Relaxed surfaces of Hg2Cu5BeGe2Te10 (I-4)

Miller indices refer to the conventional cell with roughly a = 6.1 Å, c = 59.8 Å. A slab's termination, or an adsorbate's site, needn't be the most stable one. Unless it was free, the lattice is the bulk crystal's, which may come from another functional.

A (001) slab (2 Be, 10 Cu, 4 Ge, 4 Hg and 20 Te atoms), relaxed in RPBE with the first 35 atoms held:
40
Lattice="6.199 0 0 0 6.199 0 0 0 45.0243" pbc="T T F"
Hg 0 0 7.061
Te 4.283 1.732 7.701
Te 1.915 4.467 7.701
Be 3.099 0 9.068
Cu 0 3.099 9.079
Te 1.542 1.455 10.454
Te 4.657 4.743 10.454
Cu 0 0 12.021
Ge 3.099 3.099 11.968
Te 4.676 1.551 13.529
Te 1.523 4.648 13.529
Cu 3.099 0 14.93
Cu 0 3.099 14.976
Te 1.482 1.471 16.378
Te 4.717 4.727 16.378
Ge 0 0 18.1
Hg 3.099 3.099 18.127
Te 4.741 1.459 19.845
Te 1.458 4.74 19.845
Cu 3.099 0 21.262
Cu 0 3.099 21.262
Te 1.64 1.641 22.679
Te 4.559 4.558 22.679
Hg 0 0 24.398
Ge 3.099 3.099 24.424
Te 4.571 1.617 26.147
Te 1.628 4.582 26.147
Cu 0 3.099 27.548
Cu 3.099 0 27.595
Te 1.548 1.576 28.996
Te 4.651 4.623 28.996
Cu 3.099 3.099 30.503
Ge 0 0 30.556
Te 4.555 1.558 32.07
Te 1.644 4.641 32.07
Be 3.099 0 33.447
Cu 0 3.099 33.547
Te 1.957 1.744 34.863
Te 4.242 4.455 34.863
Hg 0 0 35.316

A (001) slab with H added as an adsorbate (2 Be, 10 Cu, 4 Ge, 1 H, 4 Hg and 20 Te atoms), relaxed in RPBE with the first 35 atoms held:
41
Lattice="6.199 0 0 0 6.199 0 0 0 45.0243" pbc="T T F"
Hg 0 0 7.061
Te 4.283 1.732 7.701
Te 1.915 4.467 7.701
Be 3.099 0 9.068
Cu 0 3.099 9.079
Te 1.542 1.455 10.454
Te 4.657 4.743 10.454
Cu 0 0 12.021
Ge 3.099 3.099 11.968
Te 4.676 1.551 13.529
Te 1.523 4.648 13.529
Cu 3.099 0 14.93
Cu 0 3.099 14.976
Te 1.482 1.471 16.378
Te 4.717 4.727 16.378
Ge 0 0 18.1
Hg 3.099 3.099 18.127
Te 4.741 1.459 19.845
Te 1.458 4.74 19.845
Cu 3.099 0 21.262
Cu 0 3.099 21.262
Te 1.64 1.641 22.679
Te 4.559 4.558 22.679
Hg 0 0 24.398
Ge 3.099 3.099 24.424
Te 4.571 1.617 26.147
Te 1.628 4.582 26.147
Cu 0 3.099 27.548
Cu 3.099 0 27.595
Te 1.548 1.576 28.996
Te 4.651 4.623 28.996
Cu 3.099 3.099 30.503
Ge 0 0 30.556
Te 4.555 1.558 32.07
Te 1.644 4.641 32.07
Cu 5.909 3.43 33.319
Be 3.148 6.162 33.415
H 1.094 2.573 34.183
Te 4.17 4.492 34.983
Te 2.179 1.539 35.159
Hg 0.011 6.14 35.497

A (001) slab with H added as an adsorbate (2 Be, 10 Cu, 4 Ge, 1 H, 4 Hg and 20 Te atoms), relaxed in RPBE with the first 35 atoms held:
41
Lattice="6.199 0 0 0 6.199 0 0 0 45.0243" pbc="T T F"
Hg 0 0 7.061
Te 4.283 1.732 7.701
Te 1.915 4.467 7.701
Be 3.099 0 9.068
Cu 0 3.099 9.079
Te 1.542 1.455 10.454
Te 4.657 4.743 10.454
Cu 0 0 12.021
Ge 3.099 3.099 11.968
Te 4.676 1.551 13.529
Te 1.523 4.648 13.529
Cu 3.099 0 14.93
Cu 0 3.099 14.976
Te 1.482 1.471 16.378
Te 4.717 4.727 16.378
Ge 0 0 18.1
Hg 3.099 3.099 18.127
Te 4.741 1.459 19.845
Te 1.458 4.74 19.845
Cu 3.099 0 21.262
Cu 0 3.099 21.262
Te 1.64 1.641 22.679
Te 4.559 4.558 22.679
Hg 0 0 24.398
Ge 3.099 3.099 24.424
Te 4.571 1.617 26.147
Te 1.628 4.582 26.147
Cu 0 3.099 27.548
Cu 3.099 0 27.595
Te 1.548 1.576 28.996
Te 4.651 4.623 28.996
Cu 3.099 3.099 30.503
Ge 0 0 30.556
Te 4.555 1.558 32.07
Te 1.644 4.641 32.07
Cu 0.428 2.639 33.199
Be 3.059 0.028 33.433
Te 4.152 4.423 34.945
Te 2.035 1.691 34.983
Hg 0.028 6.156 35.472
H 3.31 4.882 36.332

A (001) slab (2 Be, 10 Cu, 4 Ge, 4 Hg and 20 Te atoms), relaxed in RPBE with the first 35 atoms held:
40
Lattice="6.199 0 0 0 6.199 0 0 0 45.0243" pbc="T T F"
Hg 0 0 7.225
Te 1.948 1.753 7.685
Te 4.251 4.446 7.685
Be 3.099 0 9.068
Cu 0 3.099 9.079
Te 4.555 1.558 10.454
Te 1.644 4.641 10.454
Ge 0 0 11.968
Cu 3.099 3.099 12.021
Te 1.548 1.576 13.529
Te 4.651 4.623 13.529
Cu 3.099 0 14.93
Cu 0 3.099 14.976
Te 4.571 1.617 16.378
Te 1.628 4.582 16.378
Hg 0 0 18.127
Ge 3.099 3.099 18.1
Te 1.64 1.641 19.845
Te 4.559 4.558 19.845
Cu 3.099 0 21.262
Cu 0 3.099 21.262
Te 4.741 1.459 22.679
Te 1.458 4.74 22.679
Ge 0 0 24.424
Hg 3.099 3.099 24.398
Te 1.482 1.471 26.147
Te 4.717 4.727 26.147
Cu 0 3.099 27.548
Cu 3.099 0 27.595
Te 4.676 1.551 28.996
Te 1.523 4.648 28.996
Cu 0 0 30.503
Ge 3.099 3.099 30.556
Te 1.542 1.455 32.07
Te 4.657 4.743 32.07
Be 3.098 6.198 33.449
Cu 6.197 3.098 33.528
Te 4.275 1.725 34.845
Te 1.918 4.472 34.844
Hg 6.197 0 35.485

A (001) slab with CO added as an adsorbate (2 Be, 1 C, 10 Cu, 4 Ge, 4 Hg, 1 O and 20 Te atoms), relaxed in RPBE with the first 35 atoms held:
42
Lattice="6.199 0 0 0 6.199 0 0 0 45.0243" pbc="T T F"
Hg 0 0 7.061
Te 4.283 1.732 7.701
Te 1.915 4.467 7.701
Be 3.099 0 9.068
Cu 0 3.099 9.079
Te 1.542 1.455 10.454
Te 4.657 4.743 10.454
Cu 0 0 12.021
Ge 3.099 3.099 11.968
Te 4.676 1.551 13.529
Te 1.523 4.648 13.529
Cu 3.099 0 14.93
Cu 0 3.099 14.976
Te 1.482 1.471 16.378
Te 4.717 4.727 16.378
Ge 0 0 18.1
Hg 3.099 3.099 18.127
Te 4.741 1.459 19.845
Te 1.458 4.74 19.845
Cu 3.099 0 21.262
Cu 0 3.099 21.262
Te 1.64 1.641 22.679
Te 4.559 4.558 22.679
Hg 0 0 24.398
Ge 3.099 3.099 24.424
Te 4.571 1.617 26.147
Te 1.628 4.582 26.147
Cu 0 3.099 27.548
Cu 3.099 0 27.595
Te 1.548 1.576 28.996
Te 4.651 4.623 28.996
Cu 3.099 3.099 30.503
Ge 0 0 30.556
Te 4.555 1.558 32.07
Te 1.644 4.641 32.07
Be 3.1 0 33.445
Cu 0 3.1 33.546
Te 1.954 1.744 34.861
Te 4.243 4.454 34.86
Hg 0.003 6.194 35.322
C 1.718 4.301 38.93
O 2.447 3.733 39.596
